Relaxed surfaces of NaLiGaGe (P-3m1)

Miller indices refer to the conventional cell with roughly a = 4.3 Å, c = 9.5 Å. A slab's termination, or an adsorbate's site, needn't be the most stable one. Unless it was free, the lattice is the bulk crystal's, which may come from another functional.

A (0001) slab (4 Ga, 4 Ge, 4 Li and 4 Na atoms), relaxed in r2SCAN:
16
Lattice="4.3137 0 0 -2.1569 3.7358 0 0 0 31.9215" pbc="T T F"
Na 0 2.491 7.351
Ge 2.157 1.245 8.99
Ga 0 0 9.88
Li 0 2.491 10.678
Li 2.157 1.245 11.724
Ga 0 0 12.542
Ge 0 2.491 13.444
Na 2.157 1.245 14.954
Na 0 2.491 16.967
Ge 2.157 1.245 18.478
Ga 0 0 19.379
Li 0 2.491 20.197
Li 2.157 1.245 21.243
Ga 0 0 22.041
Ge 0 2.491 22.931
Na 2.157 1.245 24.57
